Relaxed structures: amorphous SiO2/HfO2 with an oxide layer of 75% La and 25% Ce

Each slab has the added oxide between SiO2 below and HfO2 above. Learned potentials melted, quenched and relaxed it. DFT then relaxed only its middle, for up to 12 steps.

A slab (Ce2Hf24La6O109Si24), relaxed in r2SCAN:
165
Lattice="10.5 0 0 0 10.5 0 0 0 29" pbc="T T F"
O 4.816 9.271 5.009
O 5.303 1.534 5.135
O 2.946 6.941 5.232
O 7.318 10.379 5.22
O 1.127 8.597 5.323
O 5.71 4.229 5.436
Si 5.718 0.02 5.582
O 1.994 0.681 5.652
O 5.503 6.865 5.717
Si 4.252 7.87 5.724
O 0.053 6.23 5.799
O 7.854 5.862 5.934
Si 1.434 7.113 5.918
O 9.991 10.393 5.926
Si 5.011 2.874 6.017
O 3.381 3.003 5.983
O 0.699 2.908 6.092
Si 8.499 0.38 6.232
O 8.59 2.023 6.21
Si 6.28 5.552 6.223
Si 1.025 9.971 6.151
Si 2.096 2.129 6.408
Si 9.253 5.872 6.767
Si 9.8 2.844 6.939
O 5.594 0.103 7.206
O 3.852 8.416 7.191
O 9.397 4.352 7.306
O 1.685 7.072 7.537
O 5.571 2.79 7.561
O 1.512 9.627 7.681
O 8.112 10.235 7.675
O 6.005 5.307 7.824
O 2.183 1.842 8.013
O 9.069 6.907 8.03
Si 2.499 8.381 8.073
O 10.091 1.973 8.276
Si 6.66 10.375 8.387
Si 5.738 3.947 8.7
Si 0.974 1.784 9.094
O 6.306 9.022 9.151
O 6.728 1.081 9.473
O 4.386 3.939 9.594
Si 9.101 6.619 9.643
O 6.941 3.897 9.75
O 2.707 8.245 9.658
O 1.015 0.396 9.913
O 4.973 6.984 9.972
O 9.279 5.071 10.107
O 1.063 2.971 10.197
O 7.619 6.955 10.211
Si 6.292 7.862 10.239
O 10.187 7.533 10.421
O 2.845 5.742 10.701
Si 3.511 7.229 10.662
Si 7.575 1.336 10.837
Si 8.155 4.119 10.815
O 8.661 2.562 10.915
Si 3.84 4.49 11.02
O 8.51 0.036 11.147
O 3.248 0.014 11.378
Si 1.662 0.068 11.352
Si 1.457 2.878 11.755
O 3.021 3.296 11.818
O 6.277 8.407 11.756
Si 0.076 7.878 11.969
O 6.559 1.498 12.097
O 4.945 4.878 12.109
O 3.653 7.859 12.121
O 0.785 9.381 12.052
O 1.225 1.347 12.321
O 7.696 4.653 12.268
O 0.567 3.782 12.735
O 0.977 6.829 12.715
Ce 4.922 10.032 12.692
O 9.222 8.177 12.845
Ce 8.968 10.417 13.173
La 7.278 6.799 13.257
La 5.724 3.312 13.553
O 7.096 9.757 13.898
O 4.578 1.224 13.953
La 2.66 7.09 14.148
O 3.703 9.28 14.338
Si 0.525 3.75 14.352
O 5.806 5.652 14.726
O 9.477 3.777 14.824
O 1.526 4.923 14.96
O 1.263 2.448 15.066
O 9.043 0.798 15.19
La 2.86 0.589 15.344
O 7.523 7.604 15.726
O 3.892 3.011 15.792
O 6.896 2.449 15.923
O 1.298 8.013 15.851
La 7.25 9.932 16.181
Hf 8.898 2.618 16.363
Hf 6.126 6.483 16.518
Hf 2.223 3.869 16.571
O 4.847 7.93 16.858
Hf 5.31 2.593 17.111
O 0.322 3.627 17.217
O 5.174 0.532 17.32
O 5.676 4.572 17.408
O 2.631 9.826 17.452
O 2.795 5.494 17.562
Hf 1.306 8.175 17.712
O 8.71 1.168 17.929
O 8.394 3.974 17.876
O 3.05 2.614 18.298
Hf 4.353 9.261 18.25
O 7.026 6.474 18.422
O 10.261 9.279 18.403
O 0.047 6.522 18.508
O 6.708 9.309 18.478
Hf 10.159 4.537 18.876
O 6.216 2.52 19.03
Hf 6.764 4.577 19.128
O 3.002 7.809 19.055
Hf 10.044 0.595 19.336
La 8.593 7.7 19.445
Hf 6.61 0.58 19.47
O 0.267 2.539 19.491
Hf 3.145 5.869 19.459
O 1.497 0.36 20.008
Hf 2.187 2.268 19.98
O 1.595 4.662 20.046
O 4.866 5.055 20.035
O 4.861 10.322 20.044
O 8.53 5.064 20.111
O 8.398 10.299 20.166
O 3.146 1.158 21.709
O 6.641 1.154 21.71
O 10.146 1.153 21.715
O 3.148 6.407 21.716
O 6.643 6.404 21.719
O 10.143 6.403 21.719
O 3.14 3.881 21.911
O 6.642 3.88 21.91
O 10.146 3.877 21.91
O 3.141 9.132 21.914
O 6.644 9.127 21.909
O 10.143 9.128 21.906
Hf 1.393 4.992 22.203
Hf 4.892 4.994 22.204
Hf 8.395 4.993 22.201
Hf 1.392 10.244 22.195
Hf 4.894 10.242 22.197
Hf 8.393 10.243 22.196
Hf 3.142 2.405 23.296
Hf 6.641 2.406 23.294
Hf 10.143 2.407 23.297
Hf 3.142 7.657 23.3
Hf 6.644 7.655 23.301
Hf 10.143 7.66 23.298
O 1.401 1.111 23.669
O 4.894 1.111 23.668
O 8.386 1.115 23.666
O 1.391 3.551 23.729
O 4.889 3.552 23.724
O 8.394 3.554 23.721
O 1.399 6.364 23.672
O 4.893 6.361 23.678
O 8.395 6.363 23.674
O 1.389 8.805 23.723
O 4.894 8.801 23.722
O 8.394 8.805 23.722

A slab (Ce2Hf24La6O109Si24), relaxed in r2SCAN:
165
Lattice="10.5 0 0 0 10.5 0 0 0 29" pbc="T T F"
O 3.835 1.949 5.107
O 5.42 7.312 5.105
O 4.566 9.791 5.189
O 7.179 9.641 5.267
O 4.214 4.76 5.354
O 2.009 0.063 5.54
O 2.869 7.014 5.644
O 0.617 8.298 5.597
O 9.753 10.49 5.598
Si 3.579 0.453 5.75
O 0.619 5.64 5.733
Si 5.799 8.831 5.672
Si 4.319 6.324 5.849
O 7.817 1.751 5.956
Si 3.627 3.347 5.953
Si 8.202 0.136 6.079
O 2.006 3.444 6.13
Si 0.658 9.84 6.095
O 9.778 3.491 6.241
Si 1.352 7.005 6.193
Si 0.667 4.243 6.563
Si 8.435 2.931 6.941
O 3.978 0.544 7.328
O 4.425 3.103 7.348
O 5.976 8.555 7.265
O 7.401 4.099 7.464
O 4.625 6.351 7.452
O 0.725 9.852 7.704
O 8.092 10.269 7.673
O 1.272 7.04 7.826
Si 4.677 1.736 8.187
O 0.771 4.534 8.161
O 8.822 2.155 8.307
Si 5.634 7.336 8.278
O 6.238 1.427 8.511
Si 7.788 0.97 8.722
O 6.863 6.361 8.727
Si 0.653 5.975 8.898
Si 7.023 4.746 8.988
Si 1.014 9.586 9.239
O 9.716 6.621 9.312
O 5.001 8.126 9.496
O 3.905 1.845 9.621
O 2.316 8.664 9.616
O 5.788 4.188 9.838
O 10.163 9.066 9.919
O 1.283 0.501 9.954
O 8.313 4.551 9.997
O 8.015 0.691 10.312
O 1.422 5.745 10.305
Si 3.742 8.562 10.363
Si 9.422 7.745 10.481
O 7.941 8.077 10.934
O 4.157 10.064 10.889
Si 3.921 1.167 11.08
Si 1.034 0.71 11.54
Si 8.482 4.405 11.605
Si 8.635 1.352 11.714
O 10.238 1.652 11.704
Si 0.639 5.806 11.742
O 3.852 7.664 11.663
O 10.323 7.231 11.781
O 2.487 1.43 11.901
O 10.069 4.605 11.924
O 8.024 2.844 11.96
O 5.067 1.628 12.081
La 6.552 9.384 12.09
La 5.402 4.032 12.161
O 7.476 5.256 12.536
O 0.904 9.948 12.502
O 8.216 0.292 12.827
O 1.776 5.933 12.85
La 2.354 8.328 13.186
O 3.358 3.463 13.418
O 4.71 5.703 13.826
O 3.735 9.999 14.088
Ce 3.083 1.637 14.35
O 6.453 8.635 14.298
Ce 2.816 5.231 14.663
O 6.312 3.568 14.846
O 0.192 4.854 14.834
La 6.647 6.203 14.939
O 1.086 0.941 15.058
O 5.131 1.182 15.348
O 9.19 7.17 15.266
O 1.543 7.748 15.313
La 10.146 9.307 15.264
La 10.123 2.693 15.519
Hf 5.119 9.493 15.519
Si 6.36 2.199 15.636
O 7.735 1.318 15.663
O 2.251 3.485 15.745
Si 9.871 5.821 15.83
O 4.273 7.695 15.776
O 8.559 4.874 16.228
Hf 2.649 7.851 17.03
O 3.011 5.773 17.116
O 3.629 9.763 17.125
O 0.278 5.911 17.204
O 9.115 9.822 17.179
O 6.228 2.514 17.34
O 6.234 9.719 17.31
O 6.176 5.669 17.402
O 1.148 9.397 17.494
O 0.899 2.315 17.591
O 3.488 2.285 17.62
O 8.77 2.481 17.619
Hf 7.729 0.63 17.761
Hf 2.354 4.004 17.821
Hf 7.525 4.18 17.875
Hf 2.334 0.632 17.985
O 3.855 7.712 18.758
Hf 5.013 6.053 19.001
O 9.066 7.697 18.969
Hf 10.199 9.339 19.003
Hf 5.095 9.371 18.996
Hf 4.938 2.375 19.085
Hf 10.128 2.465 19.146
O 3.9 4.236 19.133
Hf 10.224 6.163 19.143
O 9.052 4.423 19.151
O 9.083 0.635 19.324
O 3.833 0.546 19.358
O 6.382 0.747 19.435
O 6.362 4.057 19.539
O 1.11 4.164 19.462
O 1.094 7.654 19.517
O 1.096 0.672 19.554
O 6.209 7.68 19.563
O 5.188 2.432 21.179
O 10.442 2.416 21.18
O 5.191 5.922 21.18
O 10.446 5.919 21.182
O 5.189 9.42 21.172
O 10.439 9.425 21.175
O 2.466 2.426 21.379
O 7.716 2.426 21.374
O 2.469 5.923 21.375
O 7.721 5.92 21.369
O 2.466 9.425 21.367
O 7.713 9.421 21.378
Hf 1.351 0.674 21.661
Hf 6.604 0.674 21.661
Hf 1.353 4.174 21.666
Hf 6.6 4.175 21.664
Hf 1.353 7.675 21.659
Hf 6.602 7.669 21.66
Hf 3.937 2.426 22.765
Hf 9.187 2.421 22.763
Hf 3.938 5.925 22.765
Hf 9.186 5.92 22.762
Hf 3.937 9.424 22.755
Hf 9.189 9.421 22.76
O 5.229 0.676 23.128
O 10.48 0.669 23.134
O 5.231 4.177 23.139
O 10.48 4.17 23.136
O 5.231 7.674 23.132
O 10.481 7.676 23.129
O 2.79 0.672 23.186
O 8.04 0.675 23.188
O 2.789 4.177 23.196
O 8.039 4.174 23.19
O 2.79 7.678 23.186
O 8.04 7.667 23.188

A slab (Ce2Hf24La6O109Si24), relaxed in r2SCAN:
165
Lattice="10.5 0 0 0 10.5 0 0 0 29" pbc="T T F"
O 3.696 0.195 5.009
O 1.957 2.213 5.046
O 0.95 10.071 5.096
O 6.264 9.827 5.209
O 7.103 7.134 5.382
O 8.821 9.131 5.392
Si 2.177 0.62 5.469
O 6.562 4.452 5.477
O 9.173 5.46 5.473
O 1.336 4.87 5.563
O 0.394 7.495 5.724
O 3.919 3.954 5.821
Si 7.304 8.705 5.837
Si 5.102 0.3 5.865
Si 2.313 3.588 5.913
Si 7.601 5.665 5.919
Si 10.387 9.056 5.88
O 5.554 1.892 5.985
Si 0.138 5.901 6.074
Si 5.445 3.518 6.279
O 2.238 0.575 7.077
O 4.855 10.169 7.349
O 10.259 9.547 7.422
O 2.057 3.175 7.46
O 7.612 5.646 7.542
O 6.982 8.707 7.45
O 0.058 5.784 7.688
O 5.776 3.847 7.869
Si 1.889 1.726 8.145
Si 5.565 8.991 8.215
O 4.657 7.613 8.255
O 0.335 1.472 8.541
Si 6.919 4.729 8.673
O 1.989 7.122 8.822
Si 10.296 10.442 8.751
O 3.143 1.573 9.1
Si 0.736 6.089 9.136
Si 3.541 7.073 9.331
O 7.606 3.437 9.399
O 8.85 10.123 9.419
O 6.146 9.713 9.572
O 1.402 4.731 9.745
O 3.847 5.533 9.72
O 6.524 5.708 9.887
O 0.939 9.944 9.884
O 10.256 6.599 10.348
Si 7.505 10.277 10.302
Si 3.707 1.911 10.544
O 5.292 2.082 10.467
Si 6.819 2.678 10.635
Si 2.734 4.847 10.682
O 3.644 7.9 10.699
O 7.634 1.315 10.773
O 3.126 3.325 11.023
O 2.792 0.893 11.436
Si 1.447 10.398 11.377
Si 6.744 5.47 11.497
O 6.808 3.835 11.775
O 9.982 4.369 11.839
Si 9.737 5.933 11.806
O 7.409 9.506 11.758
O 8.112 6.269 11.876
O 2.474 5.456 12.128
O 0.305 0.636 12.198
Si 3.539 8.449 12.201
O 4.732 9.531 12.223
O 2.035 9.158 12.286
O 5.54 6.027 12.359
La 0.974 2.889 12.537
Si 6.154 9.943 12.839
O 6.216 0.979 13.25
O 10.213 6.677 13.191
O 3.496 7.685 13.63
La 8.841 8.585 13.685
O 3.08 3.099 13.814
La 4.12 5.352 13.873
O 6.609 9.082 14.133
O 10.39 3.129 14.578
O 9.005 0.053 14.857
Ce 2.387 9.281 15.035
O 4.001 0.089 15.117
O 1.438 0.804 15.406
Hf 3.171 2.014 15.393
La 6.625 0.721 15.487
O 7.959 5.04 15.467
La 10.188 5.318 15.49
Hf 9.984 1.511 15.647
O 5.617 6.5 15.602
O 8.278 7.551 15.845
O 1.145 7.846 15.833
Si 7.17 6.312 15.988
O 4.983 2.552 16.098
O 8.253 2.324 16.26
O 2.066 3.513 16.327
O 2.899 9.217 17.444
La 4.856 7.846 17.549
O 7.065 6.431 17.686
O 6.815 9.199 17.668
O 3.233 1.349 17.789
O 10.14 1.4 17.801
O 9.997 4.027 17.772
O 2.844 6.565 17.771
O 10.129 6.647 17.795
O 10.115 9.245 17.766
O 6.656 1.294 17.986
Hf 1.305 7.991 17.991
Hf 8.496 8.085 18.039
Hf 4.974 2.532 18.106
Hf 8.335 2.746 18.237
Ce 1.503 2.843 18.181
O 6.492 3.851 18.331
O 3.683 3.906 18.711
Hf 3.136 0.004 19.342
Hf 10.156 0.072 19.399
Hf 10.116 5.383 19.401
O 4.829 9.39 19.438
Hf 6.614 10.421 19.428
Hf 6.833 5.438 19.474
Hf 3.013 5.565 19.474
O 1.414 9.431 19.534
O 8.419 9.429 19.644
O 1.328 4.353 19.712
O 4.953 6.416 19.739
O 8.466 4.238 19.762
O 8.396 6.805 19.826
O 1.4 1.411 19.898
O 4.881 1.433 19.895
O 8.466 1.474 19.864
O 1.31 6.84 19.863
O 3.14 0.314 21.545
O 6.645 0.314 21.545
O 10.143 0.313 21.546
O 3.148 5.565 21.545
O 6.649 5.564 21.542
O 10.145 5.563 21.544
O 3.148 2.841 21.745
O 6.65 2.842 21.742
O 10.148 2.842 21.743
O 3.147 8.093 21.739
O 6.646 8.092 21.737
O 10.148 8.091 21.74
Hf 1.397 1.73 22.031
Hf 4.9 1.731 22.03
Hf 8.398 1.729 22.031
Hf 1.398 6.98 22.027
Hf 4.897 6.98 22.025
Hf 8.397 6.98 22.024
Hf 3.149 4.316 23.132
Hf 6.65 4.319 23.13
Hf 10.148 4.316 23.131
Hf 3.146 9.567 23.13
Hf 6.646 9.564 23.129
Hf 10.146 9.566 23.13
O 1.395 0.361 23.504
O 4.894 0.362 23.502
O 8.396 0.362 23.506
O 1.398 5.611 23.5
O 4.9 5.612 23.499
O 8.397 5.615 23.503
O 8.394 8.421 23.549
O 1.397 3.169 23.559
O 4.901 3.172 23.556
O 8.398 3.173 23.556
O 1.396 8.421 23.552
O 4.897 8.42 23.553

A slab (Ce2Hf24La6O109Si24), relaxed in r2SCAN:
165
Lattice="10.5 0 0 0 10.5 0 0 0 30" pbc="T T F"
O 8.274 3.358 5.406
O 6.327 1.685 5.487
O 5.627 4.313 5.721
O 10.084 5.055 5.815
O 4.597 10.316 5.847
O 1.891 0.118 5.946
Si 6.782 3.162 5.978
O 0.167 2.249 6.12
O 9.786 10.264 6.247
Si 9.652 3.538 6.262
O 1.067 7.062 6.268
O 9.02 7.674 6.287
O 7.184 9.766 6.349
Si 5.993 0.391 6.415
O 3.271 8.268 6.487
Si 0.534 0.724 6.649
O 3.303 5.57 6.562
Si 10.114 6.482 6.625
Si 3.222 9.884 6.567
Si 8.67 9.215 6.778
Si 4.653 4.762 6.987
Si 2.508 6.942 6.979
O 6.888 3.154 7.606
O 4.352 3.371 7.823
O 9.363 3.619 7.845
O 5.704 0.952 7.939
O 5.41 5.811 7.953
O 3.261 10.345 8.119
O 9.987 6.098 8.217
O 0.81 0.624 8.279
Si 5.638 2.513 8.412
O 8.748 9.251 8.399
O 2.224 7.022 8.572
Si 9.175 4.836 8.884
O 6.569 7.898 8.897
O 7.698 5.417 9.148
Si 2.168 0.381 9.169
Si 6.348 6.304 9.153
O 1.667 9.391 9.839
Si 8.746 9.927 9.858
O 5.687 2.539 10.004
Si 2.086 7.827 9.997
O 7.113 10.41 9.961
O 2.53 1.46 10.257
O 9.924 4.665 10.303
Si 6.785 8.806 10.28
O 9.75 0.314 10.641
O 5.831 6.009 10.655
O 1.085 6.829 10.834
O 8.341 8.562 10.81
O 3.417 8.009 10.927
Si 0.167 5.607 11.394
O 5.766 8.783 11.498
O 4.021 0.136 11.883
Si 2.625 1.052 11.851
Ce 6.447 1.749 11.855
O 7.125 3.813 11.923
Si 6.241 5.166 11.997
Si 4.209 8.956 11.985
O 0.937 4.485 12.28
O 9.619 6.406 12.34
O 1.434 0.237 12.468
O 2.788 2.537 12.533
O 4.852 4.821 12.715
O 7.818 0.763 12.828
La 9.827 9.907 12.845
O 7.045 6.193 13.016
Si 1.72 3.513 13.278
O 4.112 8.524 13.498
Si 8.571 6.381 13.572
O 0.773 2.484 14.177
O 8.507 7.825 14.345
O 4.977 2.512 14.435
O 2.437 4.484 14.36
Hf 4.381 4.471 14.576
O 9.06 5.314 14.691
O 0.354 10.375 14.937
O 2.893 0.933 15.042
La 5.78 8.232 14.987
Si 1.267 1.175 15.146
O 5.587 0.121 15.267
O 4.712 6.257 15.327
Si 4.445 1.294 15.353
La 9.576 3.337 16.04
O 7.856 1.929 16.209
La 9.267 6.93 16.551
O 0.807 7.869 16.592
O 0.875 1.652 16.65
O 3.928 4.238 16.676
La 2.655 6.472 16.722
O 4.698 1.607 16.948
O 4.236 8.515 16.928
Hf 6.658 0.725 17.014
O 7.416 9.313 17.051
O 0.668 4.861 17.274
O 8.231 4.9 17.407
La 0.817 9.895 17.756
Ce 4.341 3.367 18.431
O 9.161 0.244 18.523
O 6.535 2.287 18.697
O 2.635 7.649 18.828
O 9.424 7.923 18.803
Hf 4.405 8.777 18.806
O 2.385 2.391 18.864
O 9.62 2.976 18.875
O 6.249 7.679 18.929
Hf 1.009 3.926 18.986
Hf 7.756 3.994 19.046
Hf 7.833 9.234 19.099
O 5.951 10.315 19.081
O 2.872 4.991 19.233
O 3.228 10.307 19.322
O 5.843 4.845 19.419
O 0.721 0.221 20.115
Hf 9.594 1.361 20.225
O 0.574 5.504 20.172
O 8.151 5.527 20.299
Hf 2.432 6.58 20.439
Hf 2.442 1.2 20.481
Hf 6.303 1.311 20.501
Hf 6.279 6.494 20.474
Hf 9.666 6.896 20.494
O 7.954 0.168 20.673
O 4.407 2.16 20.774
O 4.373 7.457 20.798
O 0.842 2.672 20.874
O 7.817 2.713 20.858
O 0.907 7.884 20.925
O 7.842 7.97 20.897
O 2.617 4.426 22.48
O 6.119 4.43 22.481
O 9.61 4.431 22.482
O 2.617 9.675 22.475
O 6.118 9.678 22.477
O 9.609 9.679 22.476
O 2.62 1.9 22.671
O 6.122 1.902 22.676
O 9.62 1.903 22.674
O 2.62 7.149 22.673
O 6.12 7.151 22.677
O 9.619 7.152 22.674
Hf 0.871 3.015 22.962
Hf 4.37 3.015 22.962
Hf 7.87 3.02 22.965
Hf 0.87 8.263 22.958
Hf 4.372 8.264 22.959
Hf 7.869 8.269 22.962
Hf 2.62 0.427 24.058
Hf 6.121 0.429 24.062
Hf 9.619 0.43 24.061
Hf 2.62 5.678 24.063
Hf 6.121 5.679 24.066
Hf 9.618 5.68 24.066
O 0.869 4.384 24.433
O 4.37 4.384 24.436
O 7.868 4.386 24.444
O 0.868 9.634 24.428
O 4.369 9.633 24.43
O 7.868 9.635 24.438
O 0.872 1.575 24.487
O 4.37 1.574 24.488
O 7.871 1.577 24.489
O 0.871 6.826 24.488
O 4.369 6.826 24.49
O 7.871 6.828 24.491

A slab (Ce2Hf24La6O109Si24), relaxed in r2SCAN:
165
Lattice="10.5 0 0 0 10.5 0 0 0 30" pbc="T T F"
O 10.432 10.447 5.278
O 2.629 0.649 5.379
O 0.204 5.222 5.376
O 7.85 9.579 5.401
O 2.8 4.302 5.496
O 0.784 2.546 5.556
O 5.471 4.987 5.608
O 8.093 5.905 5.567
O 9.876 7.841 5.73
O 6.049 7.687 5.761
O 5.212 10.276 5.775
Si 1.084 0.961 5.86
Si 1.238 4.073 5.957
Si 9.383 9.387 5.971
O 4.524 2.376 6.091
Si 6.55 6.152 6.074
Si 9.622 6.257 6.077
Si 4.026 0.804 6.247
Si 4.257 4.004 6.191
Si 6.425 9.243 6.159
O 1.032 0.646 7.447
O 1.184 4.244 7.569
O 9.28 9.691 7.576
O 4.113 4.438 7.748
O 6.723 6.075 7.669
O 9.85 6.064 7.695
O 3.598 0.367 7.781
O 6.734 9.429 7.761
Si 8.024 10.09 8.525
Si 2.177 0.593 8.57
O 7.815 1.216 8.615
Si 0.467 5.274 8.589
O 5.628 2.714 8.895
Si 4.726 4.064 9.181
Si 6.371 6.565 9.174
O 5.373 7.879 9.272
O 1.307 6.35 9.439
O 2.184 1.871 9.53
O 1.992 9.761 9.488
Si 6.551 1.584 9.604
O 10.269 4.311 9.68
O 5.576 5.285 9.823
O 5.7 0.219 9.874
O 8.2 9.471 9.988
O 7.673 6.815 10.077
O 3.528 3.919 10.269
Si 5.47 9.164 10.322
O 9.907 7.844 10.668
Si 0.705 6.965 10.848
Si 2.614 2.683 10.851
Si 8.221 8.105 10.982
Si 2.383 9.363 11.012
O 7.017 2.191 11.063
O 4.024 9.181 11.084
Si 10.497 4.199 11.27
O 1.993 7.793 11.414
O 6.469 8.596 11.452
O 1.26 3.21 11.603
O 9.089 3.694 11.833
O 3.597 1.996 11.907
O 0.453 5.668 11.857
O 9.323 1.078 12.137
Si 8.335 2.275 12.08
O 1.813 10.312 12.106
O 8.395 7.791 12.604
La 4.56 7.203 12.69
Ce 5.163 2.944 13.04
O 5.13 4.977 13.268
O 7.496 2.486 13.526
La 0.485 0.618 13.76
Si 8.918 8.014 14.112
O 5.107 8.803 14.227
O 10.111 9.064 14.249
O 3.147 6.713 14.445
O 9.416 3.919 14.599
O 2.641 0.922 14.769
O 9.389 6.601 14.787
Si 8.43 2.69 14.922
O 4.882 2.866 15.032
Ce 1.18 5.643 15.032
O 7.686 8.562 15.077
O 9.125 1.316 15.281
O 2.515 3.988 15.4
Si 6.126 8.884 15.48
La 4.635 5.254 15.805
La 2.852 9.018 15.797
O 6.827 6.125 16.001
Hf 3.246 2.115 16.135
O 7.546 3.369 16.131
Hf 8.598 5.224 16.096
O 6.308 10.342 16.17
O 1.29 7.306 16.323
O 5.344 8.002 16.648
O 0.846 10.153 16.59
O 0.033 4.939 16.715
La 9.043 10.132 16.972
O 3.609 0.382 17.195
O 1.777 2.23 17.579
O 5.048 2.485 17.75
Hf 5.586 0.558 17.931
O 2.436 5.347 17.917
O 5.488 4.993 18.04
O 8.017 5.308 18.14
Hf 6.485 6.913 18.069
Hf 6.881 3.403 18.183
O 2.609 8.74 18.192
Hf 1.6 0.268 18.347
O 7.462 1.386 18.258
Hf 0.945 3.934 18.391
Hf 1.248 7.102 18.399
O 7.68 8.527 18.362
O 10.294 8.461 18.813
O 10.193 0.677 18.898
O 9.582 3.276 18.901
O 0.042 5.679 19.233
O 4.948 7.246 19.291
O 5.009 10.165 19.519
La 3.883 5.093 19.806
Hf 3.688 8.758 20.015
O 7.336 3.378 20.088
O 1.871 3.553 20.133
Hf 8.801 8.595 20.102
Hf 9.001 1.711 20.176
O 2.322 7.003 20.154
O 2.123 10.273 20.226
Hf 8.975 4.839 20.289
O 7.904 6.811 20.504
O 7.971 10.399 20.509
O 9.532 3.203 21.5
O 5.199 8.68 21.645
O 10.415 1.046 21.757
O 5.25 5.461 21.772
O 10.468 5.483 21.767
O 10.439 8.499 21.75
O 2.579 8.654 21.918
O 5.391 1.688 21.975
O 2.657 5.192 21.977
O 2.596 1.536 22.064
Hf 1.756 3.399 22.205
Hf 1.55 6.854 22.224
Hf 6.583 10.349 22.211
O 7.851 4.892 22.267
Hf 1.468 10.35 22.288
Hf 6.792 6.719 22.395
O 7.827 8.744 22.438
O 7.902 1.26 22.863
Hf 4.066 8.627 23.332
Hf 6.704 3.197 23.353
Hf 9.43 5.078 23.451
Hf 4.186 5.328 23.486
Hf 9.489 8.419 23.489
Hf 4.118 1.44 23.585
Hf 9.663 1.74 23.584
O 0.427 3.403 23.731
O 3.343 3.404 23.655
O 0.236 6.83 23.793
O 2.923 6.945 23.822
O 5.415 7.157 23.769
O 5.362 10.164 23.781
O 8.296 6.77 23.912
O 2.812 10.287 23.894
O 10.335 10.315 23.937
O 8.514 3.35 24.293
O 5.875 4.683 24.273
O 5.644 2.131 24.593

A slab (Ce2Hf24La6O109Si24), relaxed in r2SCAN:
165
Lattice="10.5 0 0 0 10.5 0 0 0 30" pbc="T T F"
O 8.019 7.15 5.391
O 6.321 9.27 5.496
O 5.318 6.712 5.643
O 8.17 0.663 5.846
O 4.869 4.063 5.784
O 5.598 1.404 6.018
O 0.346 6.641 6.038
Si 6.573 7.713 5.969
O 3.066 2.214 6.196
Si 6.651 0.181 6.283
O 2.818 5.676 6.29
O 0.367 1.914 6.434
Si 4.449 5.534 6.383
Si 9.285 6.987 6.429
Si 4.62 2.615 6.516
O 8.524 3.012 6.615
Si 9.27 1.555 6.711
O 1.88 10.378 6.761
Si 1.857 1.486 6.993
Si 1.638 6.504 7.04
O 9.398 8.479 7.082
O 8.886 5.684 7.312
O 2.342 7.92 7.36
O 6.735 7.722 7.589
Si 8.494 4.187 7.728
O 6.513 10.289 7.881
O 9.37 0.597 8.035
O 4.791 5.529 7.979
Si 1.972 9.331 7.995
O 4.869 2.918 8.117
Si 9.541 9.507 8.338
O 7.057 4.287 8.428
O 1.124 5.967 8.507
O 2.27 1.735 8.581
Si 6.81 8.898 8.699
O 9.59 3.572 8.756
Si 5.484 4.293 8.773
O 0.569 9.319 8.831
O 3.149 9.835 8.987
O 8.322 9.089 9.353
Si 2.945 0.781 9.731
O 5.811 8.64 9.926
Si 0.715 6.177 10.064
O 9.99 7.184 10.256
Si 9.572 3.673 10.397
O 5.45 4.356 10.373
O 4.265 1.193 10.588
O 1.754 0.554 10.787
O 0.268 4.748 10.795
O 2.065 6.736 10.777
O 9.893 2.229 11.016
O 8.162 4.308 10.993
O 6.683 6.516 11.085
Si 6.672 4.895 11.353
Si 5.794 7.875 11.373
Ce 9.05 8.397 11.811
O 4.251 7.64 11.868
Si 2.608 7.503 12.102
O 8.766 0.131 12.235
Si 4.302 1.527 12.237
Si 1.857 0.04 12.306
O 3.53 2.95 12.343
O 1.761 8.892 12.311
O 6.717 8.652 12.435
Si 9.687 1.462 12.488
O 6.15 4.611 12.831
O 3.31 0.385 12.91
O 0.611 0.764 13.004
O 5.677 1.502 13.059
O 9.625 7.148 13.149
O 2.377 6.513 13.347
O 9.22 2.695 13.424
Ce 3.79 4.737 13.38
La 10.227 4.881 13.867
La 6.907 10.29 14.244
O 2.06 3.983 14.717
O 9.033 0.267 15.023
La 6.749 3.533 15.004
O 8.513 5.178 15.141
O 4.64 4.913 15.178
O 0.641 1.907 15.621
Si 9.567 1.415 15.994
Si 1.429 3.259 16.05
O 6.01 9.427 16.051
O 8.651 2.7 16.213
O 3.218 0.32 16.313
O 0.352 4.451 16.445
O 6.036 1.766 16.683
La 1.367 9.856 16.831
La 3.07 5.67 16.914
O 2.66 7.818 17.102
Hf 4.902 0.111 17.174
O 6.867 4.399 17.183
Hf 8.874 4.8 17.155
O 2.5 3.155 17.267
O 9.91 0.743 17.43
O 8.922 6.501 18.128
Hf 6.773 2.718 18.443
O 4.557 9.192 18.687
O 8.727 3.544 18.751
O 4.388 6.292 18.778
La 6.6 7.559 18.838
O 1.377 0.903 18.946
O 4.602 1.337 18.925
O 1.405 6.272 18.931
O 1.133 8.826 18.992
O 7.968 1.153 19.126
Hf 9.916 1.955 19.123
O 8.462 8.862 19.063
Hf 2.786 2.357 19.291
Hf 2.976 7.797 19.273
Hf 10.039 7.61 19.485
O 0.806 3.373 19.644
O 5.756 3.762 19.7
O 3.11 4.016 20.299
O 6.368 9.156 20.545
Hf 1.321 5.104 20.571
Hf 4.805 5.219 20.587
Hf 8.083 10.223 20.598
Hf 4.8 10.444 20.57
O 3.004 9.191 20.746
Hf 1.212 10.189 20.656
O 9.986 1.132 20.932
O 6.302 6.468 20.881
O 2.926 1.239 21.011
O 10.169 6.308 20.963
O 2.971 6.474 21.002
O 10.017 9.089 20.952
O 6.398 1.096 21.104
O 1.217 5.235 22.691
O 4.712 5.237 22.694
O 8.222 5.239 22.693
O 1.212 10.486 22.686
O 4.722 10.487 22.687
O 8.216 10.489 22.686
O 1.221 2.514 22.874
O 4.715 2.515 22.879
O 8.218 2.514 22.879
O 1.218 7.761 22.884
O 4.717 7.763 22.881
O 8.215 7.763 22.882
Hf 2.967 1.397 23.165
Hf 6.466 1.397 23.167
Hf 9.968 1.395 23.166
Hf 2.967 6.644 23.176
Hf 6.466 6.647 23.173
Hf 9.966 6.644 23.176
Hf 1.219 3.979 24.272
Hf 4.716 3.98 24.274
Hf 8.22 3.98 24.272
Hf 1.217 9.23 24.27
Hf 4.718 9.231 24.27
Hf 8.217 9.234 24.271
O 2.964 0.021 24.633
O 6.469 0.026 24.642
O 9.966 0.024 24.641
O 2.962 5.27 24.65
O 6.467 5.273 24.644
O 2.966 2.827 24.699
O 6.466 2.833 24.695
O 9.97 2.83 24.693
O 9.971 5.272 24.65
O 2.969 8.081 24.702
O 6.465 8.084 24.699
O 9.965 8.083 24.699
